Relaxed surfaces of La3Te2In (Cmcm)

Miller indices refer to the conventional cell with roughly a = 4.6 Å, b = 38.7 Å, c = 4.6 Å. A slab's termination, or an adsorbate's site, needn't be the most stable one. Unless it was free, the lattice is the bulk crystal's, which may come from another functional.

A (010) slab (2 In, 6 La and 4 Te atoms), relaxed in r2SCAN+rVV10 with the first 4 atoms held:
12
Lattice="4.5275 0 0 0 4.6679 0 0 0 31.6336" pbc="T T F"
In 1.132 2.334 13.608
La 3.396 0 14.208
La 1.132 2.334 17.103
Te 3.396 0 17.38
Te 1.132 0 7.69
La 3.396 2.334 8.313
La 1.132 0 10.973
In 3.396 2.334 11.609
Te 1.132 2.334 20.332
La 3.396 0 20.627
La 1.132 2.334 23.457
Te 3.396 0 23.954

A (010) slab (2 In, 6 La and 4 Te atoms), relaxed in r2SCAN+rVV10:
12
Lattice="4.5275 0 0 0 4.6679 0 0 0 31.564" pbc="T T F"
Te 3.396 2.334 7.757
La 1.132 0 8.016
Te 1.132 0 11.068
La 3.396 2.334 11.167
La 1.132 0 14.2
In 3.396 2.334 14.765
In 1.132 2.334 16.799
La 3.396 0 17.364
La 1.132 2.334 20.397
Te 3.396 0 20.496
La 3.396 0 23.548
Te 1.132 2.334 23.807

A (101) slab (14 In, 42 La and 28 Te atoms), relaxed in r2SCAN+rVV10:
84
Lattice="6.5029 0 0 0 38.0443 0 0 0 25.3898" pbc="T T F"
Te 0.844 7.844 7.632
Te 4.096 11.178 7.632
Te 4.133 4.774 7.657
Te 0.882 14.248 7.657
La 4.097 1.589 7.822
La 0.846 17.433 7.822
In 0.819 1.164 7.922
In 4.071 17.858 7.922
La 0.893 4.581 8.035
La 4.145 14.441 8.035
La 4.095 7.976 8.088
La 0.843 11.046 8.088
In 5.747 20.029 9.307
Te 2.459 23.788 9.296
Te 5.673 26.858 9.305
Te 2.421 30.208 9.305
Te 5.711 33.279 9.296
In 2.496 37.037 9.307
La 2.533 20.594 9.467
La 5.785 36.472 9.467
La 5.722 23.583 9.624
La 2.47 33.483 9.624
La 2.423 26.986 9.656
La 5.674 30.081 9.656
La 0.786 7.986 10.949
La 4.037 11.036 10.949
In 4.044 0.981 11.018
La 4.054 4.508 11.006
La 0.803 14.514 11.006
In 0.793 18.041 11.018
La 0.806 1.6 11.141
Te 0.798 4.788 11.149
Te 4.049 14.234 11.149
La 4.058 17.422 11.141
Te 4.034 7.793 11.205
Te 0.783 11.229 11.205
In 2.364 20.051 12.695
La 5.616 20.623 12.695
La 2.364 23.511 12.695
Te 5.616 23.809 12.695
Te 2.364 26.805 12.695
La 5.616 27.01 12.695
La 2.364 30.057 12.695
Te 5.616 30.262 12.695
Te 2.364 33.257 12.695
La 5.616 33.555 12.695
La 2.364 36.443 12.695
In 5.616 37.016 12.695
La 3.922 1.6 14.249
Te 3.931 4.788 14.24
Te 0.694 7.793 14.184
Te 3.945 11.229 14.184
Te 0.679 14.234 14.24
La 0.67 17.422 14.249
In 0.684 0.981 14.372
La 0.674 4.508 14.384
La 3.943 7.986 14.441
La 0.691 11.036 14.441
La 3.925 14.514 14.384
In 3.935 18.041 14.372
La 2.305 26.986 15.734
La 5.557 30.081 15.734
La 5.509 23.583 15.766
La 2.258 33.483 15.766
La 2.195 20.594 15.923
La 5.446 36.472 15.923
In 5.484 20.029 16.082
Te 2.269 23.788 16.094
Te 5.559 26.858 16.085
Te 2.307 30.208 16.085
Te 5.52 33.279 16.094
In 2.233 37.037 16.082
La 0.633 7.976 17.302
La 3.885 11.046 17.302
La 3.835 4.581 17.355
La 0.583 14.441 17.355
In 3.909 1.164 17.468
In 0.658 17.858 17.468
La 0.631 1.589 17.568
La 3.883 17.433 17.568
Te 0.595 4.774 17.733
Te 3.846 14.248 17.733
Te 3.884 7.844 17.758
Te 0.632 11.178 17.758

A (111) slab (8 In, 24 La and 16 Te atoms), relaxed in r2SCAN+rVV10:
48
Lattice="6.5029 0 0 -1.6754 19.0914 0 0 0 26.8018" pbc="T T F"
In 5.874 0.86 7.937
La 2.598 1.287 7.889
Te 2.569 4.472 8.008
Te -0.64 7.523 8.209
La 5.81 4.242 8.349
Te 2.615 10.862 8.491
La 2.614 7.63 8.684
Te -0.682 13.892 8.762
La -0.637 10.673 8.939
In 2.516 17.665 9.113
La 2.559 14.085 9.17
La -0.768 17.068 9.196
In 2.653 0.396 11.027
La 5.902 0.99 11.172
La 2.639 3.887 11.314
Te 5.895 4.162 11.477
La -0.585 7.371 11.524
Te 2.667 7.149 11.776
La 2.666 10.41 11.78
Te -0.581 10.575 12.07
La -0.581 13.866 12.114
Te 2.671 13.582 12.25
La 2.675 16.765 12.411
In -0.585 17.327 12.473
In 6.008 0.104 14.328
La 2.749 0.667 14.391
Te 2.752 3.85 14.552
La 6.004 3.566 14.688
Te -0.498 6.857 14.732
La 2.757 7.022 15.022
Te 2.756 10.283 15.026
La -0.494 10.06 15.277
Te -0.472 13.27 15.325
La 2.784 13.545 15.487
La -0.478 16.442 15.63
In 2.77 17.036 15.775
La 6.191 0.364 17.606
La 2.864 3.347 17.632
In 1.232 18.858 17.688
La -0.443 6.759 17.863
Te 6.105 3.54 18.039
La 2.809 9.802 18.118
Te 2.809 6.57 18.311
La -0.386 13.19 18.453
Te -0.44 9.908 18.593
Te 2.854 12.96 18.794
La 2.825 16.145 18.913
In -0.451 16.572 18.865
